Relaxed structures from a DFT study of these cases:
- an O vacancy with added H near the interface of amorphous Al2O3 on amorphous InGaZnO4
- an O vacancy near the interface of amorphous Al2O3 on amorphous InGaZnO4

They can include metastable forms and reference structures, such as a clean host or a free molecule. Learned potentials proposed many of the starting structures, and made any amorphous part.

A periodic cell (Al52Ga20HIn20O157Zn20, charge +3), relaxed in r2SCAN:
270
Lattice="11 0 0 0 11 0 0 0 25.6374" pbc="T T T"
O 0.22 9.961 0.236
Ga 8.386 3.726 0.394
O 7.483 9.341 0.395
In 2.538 3.929 0.517
Zn 6.862 0.165 0.703
Zn 3.616 0.511 0.744
O 8.972 5.324 1.142
In 10.922 6.118 1.115
O 1.276 7.758 1.127
In 9.408 9.046 1.147
O 5.814 3.093 1.229
Ga 5.631 4.965 1.21
O 3.87 5.468 1.212
In 3.334 7.504 1.223
O 3.089 2.21 1.643
O 9.15 2.616 1.636
O 3.316 9.714 1.575
Zn 0.044 2.876 1.713
O 0.456 0.949 1.763
Zn 1.447 9.829 1.834
O 0.976 4.495 2.139
O 5.549 0.249 2.157
Ga 5.774 1.979 2.646
O 9.721 7.481 2.572
O 8.835 10.536 2.558
O 6.399 5.548 2.813
Zn 8.509 5.805 3.034
O 4.453 7.677 3.01
Ga 10.408 0.295 3.148
Ga 2.868 2.006 3.448
O 0.45 9.715 3.512
In 4.364 9.866 3.455
Zn 8.844 2.792 3.554
O 1.256 6.725 3.665
O 7.192 1.882 3.779
O 4.625 2.642 3.936
Ga 1.393 4.865 3.957
Ga 10.885 7.926 3.956
O 2.935 0.308 4.071
Zn 5.09 4.669 4.101
O 1.606 2.978 4.295
O 9.355 4.477 4.26
In 6.142 7.363 4.334
Zn 3.066 7.065 4.365
O 6.179 9.423 4.367
In 7.627 10.894 4.414
O 10.067 1.438 4.517
O 3.269 5.122 4.554
O 8.005 6.846 5.005
Zn 1.698 10.122 5.022
O 3.133 8.819 5.111
O 6.271 4.119 5.538
Ga 5.704 2.343 5.585
Zn 0.088 2.839 5.615
O 10.752 8.045 5.745
O 0.852 4.858 5.84
O 8.94 10.103 5.8
In 8.344 4.932 6
O 6.661 0.889 6.072
O 5.089 6.768 6.08
In 2.762 3.997 6.376
O 4.102 2.273 6.579
Zn 0.358 6.472 6.736
In 8.791 8.198 6.702
O 0.993 10.677 6.744
In 9.94 0.46 7.007
In 3.998 8.277 6.98
Zn 2.737 0.858 7.113
O 1.455 2.481 7.137
O 9.696 2.592 7.083
Zn 5.665 5.366 7.403
O 9.473 6.226 7.387
O 4.218 10.361 7.376
O 1.876 7.581 7.569
O 7.432 4.452 7.821
O 7.017 8.758 7.791
Ga 0.913 9.164 7.839
In 6.398 10.807 7.814
O 3.991 4.483 7.994
O 10.185 8.897 8.438
O 8.391 0.384 8.468
Ga 4.353 2.694 8.54
In 8.031 2.567 8.55
O 6.022 1.893 8.653
In 0.234 3.071 8.758
Zn 8.548 5.541 9.035
O 3.287 1.152 9.095
O 4.232 8.287 9.101
O 10.872 1.018 9.269
O 5.923 6.076 9.291
O 1.962 9.698 9.336
Ga 3.871 10.18 9.282
O 9.461 3.853 9.638
Zn 2.268 7.544 9.569
In 6.333 8.12 9.671
O 5.65 10.427 9.948
Zn 1.572 0.497 9.964
O 1.674 3.903 9.975
Ga 9.998 7.951 10.053
O 8.325 7.096 10.211
Ga 4.686 5.257 10.35
O 0.475 6.931 10.347
O 4.503 3.389 10.384
In 9.322 0.227 10.457
Zn 5.971 1.436 10.601
O 7.909 1.775 10.681
O 3.178 6.356 10.778
Ga 2.83 2.983 11.167
O 9.735 9.372 11.257
O 2.085 1.368 11.569
In 1.202 5.338 11.573
In 9.161 3.093 11.674
O 3.413 9.338 11.78
O 5.398 5.902 12.031
Zn 7.48 6.362 11.957
Ga 4.214 7.492 11.96
O 5.918 8.432 11.96
O 5.121 1.249 12.299
O 0.011 3.621 12.252
Zn 5.061 10.326 12.261
O 8.078 4.646 12.443
O 10.05 1.036 12.47
O 2.776 4.162 12.559
Ga 0.869 1.262 12.906
Ga 9.793 8.912 13.052
O 8.295 7.75 13.251
Ga 2.289 9.128 13.254
Zn 4.299 4.866 13.402
O 0.546 8.284 13.352
O 3.227 7.363 13.489
O 0.543 5.617 13.594
Ga 5.864 2.047 13.735
O 7.729 2.193 13.765
Ga 6.67 8.449 13.767
O 1.489 10.761 13.804
Al 0.086 3.979 14.042
O 6.241 10.201 14.049
O 5.829 3.861 14.067
Al 7.714 4.055 14.059
O 0.84 2.371 14.335
O 9.498 10.001 14.498
Al 0.64 7 14.584
In 9.307 1.125 14.69
O 9.431 3.774 14.777
O 7.435 5.537 15.082
O 3.05 9.248 15.099
O 5.687 7.59 15.201
O 4.052 5.682 15.345
Al 3.585 7.512 15.3
O 5.304 1.452 15.453
O 10.191 7.301 15.532
Al 1.861 10.469 15.533
O 1.924 6.779 15.731
Al 6.199 10.933 15.652
Al 5.756 5.636 15.776
O 3.025 3.373 15.892
O 0.651 4.245 15.966
Al 8.656 6.525 15.955
Al 9.776 9.032 15.975
Al 1.372 2.476 16.076
Al 2.392 5.045 16.083
O 7.867 0.308 16.162
O 2.223 0.952 16.342
O 8.138 8.262 16.287
O 0.425 9.69 16.321
O 10.514 1.889 16.504
Al 4.535 2.72 16.492
Al 9.847 3.619 16.595
O 5.684 4.073 16.824
O 5.514 9.774 16.79
Al 6.458 8.207 16.859
O 8.103 2.879 17.134
O 8.995 5.203 17.119
O 6.607 6.371 17.334
O 3.909 7.682 17.282
Al 7.302 4.398 17.485
Al 7.99 1.218 17.656
Al 4.152 9.332 17.814
O 2.673 10.148 17.836
O 2.368 5.256 17.872
Al 0.913 9.572 18.027
O 4.222 1.893 18.078
O 1.52 2.571 18.079
Al 2.534 1.008 18.212
Al 2.698 6.91 18.342
O 10.372 3.62 18.456
O 10.12 9.127 18.523
O 6.582 0.64 18.566
Al 10.859 1.838 18.632
O 1.261 7.907 18.568
O 6.708 8.507 18.666
O 0.731 0.175 18.81
O 9.298 0.934 18.771
Al 1.191 4.26 18.789
Al 7.227 6.815 19.016
O 8.958 6.801 19.148
O 7.518 4.727 19.221
Al 9.427 5.012 19.209
Al 10.601 7.493 19.28
Al 5.39 1.692 19.374
O 0.194 5.696 19.49
O 4.55 9.399 19.615
Al 9.551 10.408 19.62
Al 6.393 10.032 19.697
O 3.534 6.778 19.924
O 2.819 0.817 20.085
O 6.098 6.399 20.337
O 0.388 1.97 20.442
O 2.091 4.128 20.379
O 8.012 10.261 20.418
O 6.038 2.964 20.506
Al 1.098 0.256 20.669
O 5.453 0.52 20.738
Al 4.978 7.759 20.651
Al 6.485 4.707 20.751
Al 3.736 10.545 20.888
O 9.468 4.692 20.954
Al 2.884 5.557 21.048
O 10.697 7.637 21.047
O 2.199 9.504 21.044
O 10.529 10.398 21.056
O 6.181 8.931 21.368
Al 1.343 2.951 21.498
Al 10.896 5.784 21.532
Al 6.601 1.767 21.845
Al 1.224 8.211 21.75
O 1.642 6.443 21.929
O 4.222 4.868 22.03
Al 7.605 9.725 22.035
O 8.225 2.458 22.327
O 4.339 7.337 22.342
H 4.365 6.312 22.398
O 1.05 0.467 22.513
O 0.398 3.997 22.54
Al 8.859 4.284 22.528
O 7.112 4.945 22.476
O 2.692 2.47 22.621
O 3.869 10.884 22.711
O 6.963 0.202 22.87
Al 10.573 10.376 22.855
Al 4.1 3.429 23.028
O 9.827 5.959 23.034
O 9.003 9.223 22.986
O 5.543 2.39 23.141
Al 2.495 0.825 23.335
O 0.558 8.852 23.315
Al 9.446 7.569 23.63
Al 5.361 10.987 23.647
Al 8.731 1.81 23.909
Al 6.69 5.808 23.98
Al 4.249 8.002 23.951
O 7.74 7.219 24.084
O 10.025 0.627 24.164
O 5.446 9.296 24.175
O 9.348 3.601 24.268
Al 0.163 3.98 24.271
O 4.138 3.56 24.782
O 5.431 6.909 24.829
O 2.769 8.123 24.779
Al 6.67 8.301 24.939
O 2.178 0.511 24.999
Al 5.724 2.594 25.059
Al 0.956 8.454 25.053
O 5.187 0.827 25.185
O 7.509 1.946 25.199
O 1.053 5.195 25.161
O 10.221 7.684 25.237
O 0.633 2.624 25.338
O 6.745 4.598 25.261
Al 0.467 0.788 25.516

A periodic cell (Al52Ga20HIn20O157Zn20, net moment 1 μB), relaxed in r2SCAN:
270
Lattice="11 0 0 0 11 0 0 0 25.6374" pbc="T T T"
O 7.588 9.479 0.248
O 0.295 9.903 0.195
Ga 8.299 3.725 0.319
In 2.537 3.925 0.494
O 5.609 7.111 0.465
Zn 3.578 0.528 0.707
Zn 7.024 0.277 0.755
Ga 5.657 5.26 1.091
O 8.911 5.331 1.06
In 3.527 7.483 1.128
O 1.365 7.709 1.111
In 9.442 9.087 1.07
O 5.856 3.231 1.166
In 10.917 6.121 1.175
O 3.805 5.362 1.309
O 3.091 2.2 1.637
O 9.095 2.651 1.604
O 3.344 9.773 1.568
O 0.404 0.939 1.718
Zn 10.996 2.864 1.658
Zn 1.463 9.662 1.833
O 0.92 4.463 2.162
O 5.789 0.294 2.322
O 8.77 10.63 2.414
O 9.643 7.521 2.524
Ga 5.78 2.121 2.58
O 6.373 5.571 2.835
Zn 8.421 5.81 2.958
Ga 10.353 0.296 3.082
O 4.309 7.681 3.084
Ga 2.831 2.029 3.441
Zn 8.857 2.874 3.519
O 0.378 9.715 3.472
In 4.26 9.87 3.485
O 1.069 6.716 3.672
O 7.164 2.079 3.794
O 4.581 2.686 3.892
Zn 4.99 4.705 3.997
Ga 1.329 4.872 3.968
Ga 10.736 7.958 3.972
O 2.869 0.342 4.102
In 7.371 10.929 4.143
O 9.357 4.563 4.23
O 1.594 3.003 4.334
Zn 2.885 7.108 4.305
In 6.034 7.327 4.329
O 6.023 9.391 4.438
O 10.096 1.469 4.465
O 3.197 5.178 4.564
O 7.934 6.885 4.997
Zn 1.583 10.182 5.033
O 2.959 8.839 5.119
Ga 5.683 2.431 5.522
O 6.178 4.227 5.519
O 8.774 10.062 5.455
Zn 0.119 2.966 5.669
O 10.659 8.122 5.767
O 6.546 0.89 5.926
O 0.842 4.926 5.888
In 8.302 4.975 5.969
O 5.026 6.825 6.13
In 2.776 4.086 6.418
In 9.764 0.558 6.475
O 4.108 2.35 6.593
In 8.664 8.243 6.593
O 0.826 10.762 6.729
Zn 0.283 6.542 6.761
O 9.687 2.658 6.996
In 3.858 8.308 6.953
Zn 2.7 0.946 7.121
O 1.47 2.551 7.183
O 4.114 10.415 7.323
Zn 5.652 5.41 7.378
O 9.401 6.306 7.396
O 1.735 7.696 7.621
In 6.325 10.829 7.669
O 7.407 4.446 7.792
O 7.017 8.82 7.787
Ga 0.802 9.309 7.905
O 8.412 0.424 8.119
O 4.001 4.53 8.055
In 8.064 2.559 8.492
O 6.053 1.88 8.632
Ga 4.393 2.724 8.559
O 10.101 9.051 8.627
In 0.229 3.069 8.813
Zn 8.511 5.529 9.027
O 3.296 1.195 9.136
O 4.177 8.339 9.064
Ga 3.848 10.238 9.233
O 5.934 6.127 9.273
O 1.931 9.783 9.363
O 10.908 1.142 9.569
O 9.405 3.812 9.634
Zn 2.253 7.623 9.591
In 6.301 8.165 9.658
O 5.664 10.406 9.834
O 1.716 3.899 9.995
In 9.326 10.905 9.962
Zn 1.605 0.533 10.135
Ga 9.988 7.9 10.142
O 8.319 7.07 10.241
Ga 4.696 5.286 10.323
O 4.56 3.416 10.387
O 0.5 6.937 10.394
Zn 6.087 1.287 10.55
O 8.04 1.491 10.58
O 3.206 6.41 10.766
Ga 2.894 2.993 11.175
O 9.774 9.371 11.312
In 1.26 5.345 11.583
O 2.176 1.403 11.721
In 9.174 2.841 11.676
O 3.388 9.36 11.83
O 5.442 5.925 12.013
Zn 7.528 6.262 11.956
Ga 4.231 7.508 11.974
O 5.899 8.485 11.972
O 5.222 1.226 12.25
O 10.942 3.714 12.16
O 8.13 4.521 12.408
Zn 5.026 10.326 12.356
O 2.854 4.221 12.522
O 10.131 1.129 12.797
Ga 0.955 1.297 13.074
Ga 9.803 8.911 13.099
O 8.311 7.721 13.227
Ga 2.291 9.123 13.316
Zn 4.364 4.889 13.415
O 0.561 8.259 13.426
O 3.265 7.352 13.511
Ga 5.936 2.037 13.694
O 0.656 5.572 13.684
O 7.789 2.19 13.817
Ga 6.702 8.431 13.761
Al 0.003 3.984 13.905
O 1.518 10.758 13.915
O 5.875 3.841 14.03
Al 7.762 4.056 14.067
O 6.273 10.186 14.065
O 0.998 2.605 14.348
O 9.492 9.912 14.59
Al 0.679 6.969 14.658
In 9.311 1.041 14.786
O 9.483 3.871 14.847
O 7.473 5.567 15.056
O 3.115 9.237 15.108
O 5.746 7.606 15.226
O 4.137 5.695 15.343
Al 3.663 7.512 15.318
O 5.326 1.441 15.382
O 10.23 7.223 15.613
Al 1.942 10.44 15.643
Al 6.201 10.924 15.663
O 3.073 3.396 15.848
Al 5.833 5.678 15.828
O 1.994 6.777 15.775
Al 8.673 6.469 16.04
Al 1.396 2.526 16.105
Al 2.493 5.053 16.109
Al 9.835 8.961 16.058
O 7.842 0.281 16.234
O 2.239 0.998 16.309
O 10.531 1.868 16.433
Al 4.602 2.751 16.408
O 0.708 4.26 16.391
O 8.201 8.217 16.37
O 0.471 9.664 16.377
Al 9.848 3.57 16.675
O 5.745 4.09 16.784
O 5.549 9.756 16.802
Al 6.517 8.207 16.926
O 8.079 2.798 17.222
O 8.931 5.136 17.212
O 3.982 7.68 17.293
O 6.634 6.381 17.381
Al 7.285 4.309 17.618
O 2.733 10.169 17.717
Al 7.921 1.146 17.77
Al 4.2 9.324 17.84
O 4.297 1.92 17.924
O 2.61 5.216 17.879
Al 2.638 1.045 18.147
O 1.536 2.526 18.112
Al 0.985 9.574 18.084
Al 2.752 6.887 18.322
O 10.29 3.476 18.531
Al 1.141 4.313 18.486
O 1.383 7.945 18.573
O 10.184 9.075 18.557
O 6.501 0.549 18.657
Al 10.897 1.783 18.717
O 6.748 8.498 18.717
O 9.332 0.804 18.771
O 0.861 0.17 18.878
O 0.116 5.741 18.866
Al 7.21 6.781 19.136
Al 9.466 5.028 19.207
O 7.456 4.721 19.336
O 8.941 6.816 19.346
Al 10.694 7.423 19.265
Al 5.118 1.521 19.462
O 4.566 9.358 19.637
Al 9.499 10.286 19.661
Al 6.401 9.98 19.771
O 3.342 0.895 19.897
O 3.47 6.758 19.939
O 1.882 4.242 20.299
O 5.959 6.393 20.356
O 0.44 1.88 20.505
O 5.945 2.821 20.468
O 8.002 10.166 20.511
Al 4.855 7.774 20.705
Al 0.988 0.163 20.751
Al 6.163 4.631 20.765
O 5.578 0.359 20.881
O 9.767 4.695 20.942
O 2.116 9.728 20.892
Al 3.784 10.499 20.942
Al 2.936 5.474 21.021
O 0.102 7.461 20.997
O 10.456 10.331 21.102
Al 1.312 3.02 21.445
O 6.199 8.773 21.482
O 4.381 4.648 21.718
Al 6.594 1.665 21.809
Al 0.05 5.767 21.803
Al 1.659 8.136 21.772
O 3.657 8.13 22.036
O 1.821 6.263 22.143
Al 7.597 9.615 22.134
O 8.248 2.354 22.238
O 7.175 4.87 22.297
Al 8.871 4.19 22.387
O 2.697 2.427 22.473
O 1.019 0.408 22.567
O 0.457 3.983 22.63
O 3.889 10.895 22.773
Al 4.13 3.348 22.905
Al 10.614 10.216 22.892
O 7.014 0.112 23.008
O 9.055 9.071 23.001
O 5.592 2.368 23.123
O 9.76 5.934 23.077
Al 2.486 0.835 23.314
O 0.766 8.807 23.277
H 5.1 6.496 23.541
Al 6.622 5.749 23.716
Al 4.153 8.016 23.667
Al 9.277 7.458 23.757
Al 5.383 10.868 23.753
Al 8.698 1.714 23.856
O 9.994 0.53 24.177
O 9.313 3.537 24.185
O 7.543 7.184 24.16
O 5.402 9.132 24.246
Al 0.099 3.931 24.322
O 4.056 3.514 24.664
O 2.843 7.976 24.764
O 2.178 0.545 24.979
Al 5.705 2.65 25.021
Al 1.033 8.356 25.013
O 6.637 4.596 25.051
O 5.208 0.823 25.236
O 7.507 1.967 25.176
O 0.972 5.16 25.202
O 10.242 7.651 25.228
Al 6.584 8.244 25.237
O 0.595 2.576 25.333
Al 0.458 0.74 25.491

A periodic cell (Al52Ga20HIn20O157Zn20, charge -1), relaxed in r2SCAN:
270
Lattice="11 0 0 0 11 0 0 0 25.6374" pbc="T T T"
O 7.598 9.483 0.226
O 0.3 9.906 0.176
Ga 8.293 3.733 0.319
O 5.605 7.111 0.449
In 2.534 3.927 0.496
Zn 3.589 0.527 0.714
Zn 7.119 0.292 0.822
O 8.913 5.338 1.047
Ga 5.655 5.259 1.087
In 3.524 7.488 1.131
O 1.362 7.713 1.104
In 9.447 9.084 1.062
O 5.851 3.232 1.156
In 10.92 6.122 1.18
O 3.803 5.367 1.298
O 3.091 2.202 1.636
O 9.089 2.654 1.596
O 3.337 9.772 1.563
O 0.394 0.938 1.708
Zn 10.991 2.865 1.665
Zn 1.455 9.666 1.834
O 0.928 4.463 2.148
O 5.781 0.3 2.31
O 8.739 10.664 2.365
O 9.635 7.526 2.516
Ga 5.757 2.125 2.575
O 6.371 5.569 2.822
Zn 8.414 5.82 2.954
Ga 10.329 0.302 3.069
O 4.302 7.681 3.084
Ga 2.817 2.035 3.442
Zn 8.845 2.884 3.519
O 0.352 9.72 3.459
In 4.245 9.873 3.489
O 1.058 6.718 3.657
O 7.148 2.092 3.784
O 4.566 2.695 3.891
Zn 4.983 4.717 3.995
Ga 1.317 4.874 3.966
Ga 10.723 7.958 3.973
O 2.852 0.346 4.098
In 7.353 10.943 4.147
O 9.368 4.573 4.213
O 1.562 3.003 4.314
Zn 2.874 7.111 4.308
In 6.032 7.333 4.333
O 10.075 1.476 4.448
O 6.011 9.399 4.438
O 3.185 5.181 4.563
O 7.939 6.887 4.985
Zn 1.562 10.184 5.03
O 2.944 8.844 5.117
O 8.772 10.064 5.428
Ga 5.675 2.447 5.52
O 6.174 4.241 5.513
Zn 0.116 2.976 5.669
O 10.663 8.134 5.769
O 6.53 0.902 5.923
O 0.838 4.938 5.887
In 8.313 4.976 5.963
O 5.016 6.829 6.13
In 2.773 4.121 6.44
In 9.758 0.563 6.458
O 4.1 2.376 6.597
In 8.655 8.25 6.584
O 0.825 10.775 6.735
Zn 0.279 6.551 6.771
O 9.682 2.671 6.987
In 3.851 8.316 6.955
Zn 2.691 0.958 7.112
O 1.469 2.57 7.182
O 4.109 10.427 7.33
Zn 5.659 5.42 7.37
O 9.396 6.317 7.396
O 1.733 7.7 7.63
In 6.313 10.843 7.671
O 7.403 4.45 7.786
O 7.01 8.838 7.786
Ga 0.797 9.316 7.905
O 8.405 0.434 8.106
O 4.009 4.547 8.085
In 8.06 2.566 8.483
O 6.045 1.882 8.63
Ga 4.386 2.726 8.559
O 10.098 9.059 8.639
In 0.223 3.083 8.807
Zn 8.501 5.539 9.02
O 3.278 1.211 9.136
O 4.174 8.348 9.071
Ga 3.835 10.249 9.239
O 5.946 6.136 9.27
O 1.922 9.795 9.371
O 10.876 1.18 9.624
O 9.399 3.825 9.633
Zn 2.253 7.632 9.599
In 6.306 8.176 9.655
O 5.635 10.423 9.876
In 9.308 10.895 9.949
O 1.72 3.896 9.999
Zn 1.584 0.549 10.126
Ga 9.992 7.902 10.15
Ga 4.692 5.284 10.292
O 8.324 7.069 10.254
O 4.567 3.409 10.397
O 0.509 6.944 10.415
Zn 6.077 1.317 10.556
O 8.03 1.495 10.583
O 3.208 6.403 10.765
Ga 2.897 2.986 11.175
O 9.786 9.373 11.325
In 9.19 2.842 11.648
In 1.27 5.343 11.582
O 2.179 1.396 11.725
O 3.388 9.345 11.832
Zn 7.529 6.246 11.946
O 5.445 5.914 12.003
Ga 4.235 7.498 11.972
O 5.901 8.477 11.985
O 10.949 3.715 12.161
O 5.216 1.228 12.264
Zn 5.045 10.323 12.302
O 8.137 4.506 12.418
O 2.852 4.207 12.533
O 10.132 1.142 12.817
Ga 0.959 1.294 13.075
Ga 9.806 8.899 13.101
O 8.316 7.706 13.243
Ga 2.297 9.116 13.316
Zn 4.375 4.88 13.394
O 0.568 8.254 13.443
O 3.272 7.342 13.515
Ga 5.934 2.03 13.706
O 0.667 5.561 13.699
Ga 6.705 8.427 13.759
O 7.782 2.181 13.853
Al 0.005 3.975 13.901
O 1.52 10.753 13.918
O 5.875 3.838 14.045
Al 7.769 4.04 14.073
O 6.288 10.183 14.068
O 1 2.599 14.358
O 9.498 9.903 14.595
Al 0.688 6.961 14.666
In 9.315 1.033 14.791
O 9.493 3.865 14.856
O 7.48 5.55 15.066
O 3.116 9.228 15.115
O 5.751 7.594 15.23
O 4.138 5.685 15.347
Al 3.67 7.503 15.317
O 5.329 1.43 15.396
O 10.239 7.214 15.624
Al 1.941 10.433 15.64
Al 6.212 10.915 15.663
Al 5.835 5.661 15.822
O 2.001 6.771 15.787
O 3.076 3.385 15.857
Al 8.68 6.46 16.038
Al 1.4 2.519 16.112
Al 2.503 5.045 16.11
Al 9.839 8.952 16.058
O 7.851 0.271 16.245
O 2.239 0.987 16.315
O 10.537 1.861 16.45
Al 4.605 2.741 16.415
O 0.716 4.254 16.411
O 8.206 8.204 16.377
O 0.473 9.658 16.383
Al 9.853 3.565 16.68
O 5.745 4.08 16.793
O 5.556 9.748 16.802
Al 6.519 8.193 16.923
O 8.082 2.795 17.229
O 8.937 5.131 17.218
O 3.99 7.674 17.297
O 6.636 6.368 17.384
Al 7.288 4.308 17.619
O 2.738 10.162 17.726
Al 7.924 1.142 17.774
Al 4.207 9.319 17.839
O 4.297 1.911 17.931
O 2.62 5.209 17.883
O 1.542 2.519 18.118
Al 0.99 9.569 18.088
Al 2.639 1.036 18.152
Al 2.756 6.883 18.317
O 10.293 3.471 18.536
Al 1.143 4.309 18.48
O 1.385 7.938 18.571
O 10.189 9.071 18.564
O 6.504 0.543 18.658
Al 10.9 1.778 18.713
O 6.752 8.489 18.716
O 9.335 0.801 18.777
O 0.864 0.166 18.879
O 0.119 5.736 18.865
Al 7.213 6.774 19.136
Al 9.47 5.022 19.208
O 7.46 4.716 19.338
O 8.944 6.811 19.349
Al 10.697 7.417 19.266
Al 5.12 1.513 19.465
O 4.571 9.353 19.637
Al 9.504 10.284 19.665
Al 6.404 9.972 19.772
O 3.341 0.888 19.904
O 3.471 6.757 19.937
O 1.884 4.239 20.296
O 5.959 6.387 20.353
O 0.444 1.877 20.505
O 5.947 2.814 20.466
O 8.006 10.162 20.511
Al 4.858 7.769 20.704
Al 0.996 0.161 20.752
Al 6.163 4.625 20.765
O 5.58 0.353 20.878
O 9.771 4.689 20.942
O 2.119 9.721 20.887
Al 3.788 10.492 20.947
Al 2.938 5.471 21.017
O 0.105 7.456 20.996
O 10.462 10.332 21.104
Al 1.315 3.017 21.445
O 6.206 8.766 21.474
O 4.383 4.646 21.711
Al 6.594 1.658 21.813
Al 0.054 5.762 21.804
Al 1.662 8.133 21.772
O 3.664 8.13 22.035
O 1.826 6.262 22.139
Al 7.598 9.613 22.136
O 8.247 2.35 22.234
O 7.176 4.87 22.293
Al 8.87 4.189 22.386
O 2.703 2.427 22.468
O 1.032 0.406 22.565
O 0.465 3.985 22.628
O 3.895 10.892 22.772
Al 4.133 3.35 22.905
Al 10.62 10.217 22.894
O 7.008 0.108 23.002
O 9.06 9.071 22.995
O 5.596 2.375 23.118
O 9.758 5.935 23.068
Al 2.496 0.837 23.317
O 0.771 8.806 23.269
H 5.101 6.489 23.526
Al 6.624 5.749 23.715
Al 4.157 8.007 23.668
Al 9.277 7.458 23.754
Al 5.385 10.864 23.766
Al 8.704 1.721 23.856
O 7.542 7.188 24.149
O 9.998 0.534 24.164
O 9.314 3.539 24.172
O 5.404 9.126 24.238
Al 0.1 3.934 24.321
O 4.056 3.519 24.66
O 2.842 7.971 24.757
O 2.184 0.554 24.98
Al 5.702 2.636 25.022
O 6.642 4.598 25.045
Al 1.034 8.355 25.009
O 5.196 0.832 25.227
O 7.511 1.963 25.172
O 0.972 5.167 25.193
O 10.248 7.65 25.216
Al 6.588 8.247 25.236
O 0.59 2.578 25.328
Al 0.464 0.743 25.49
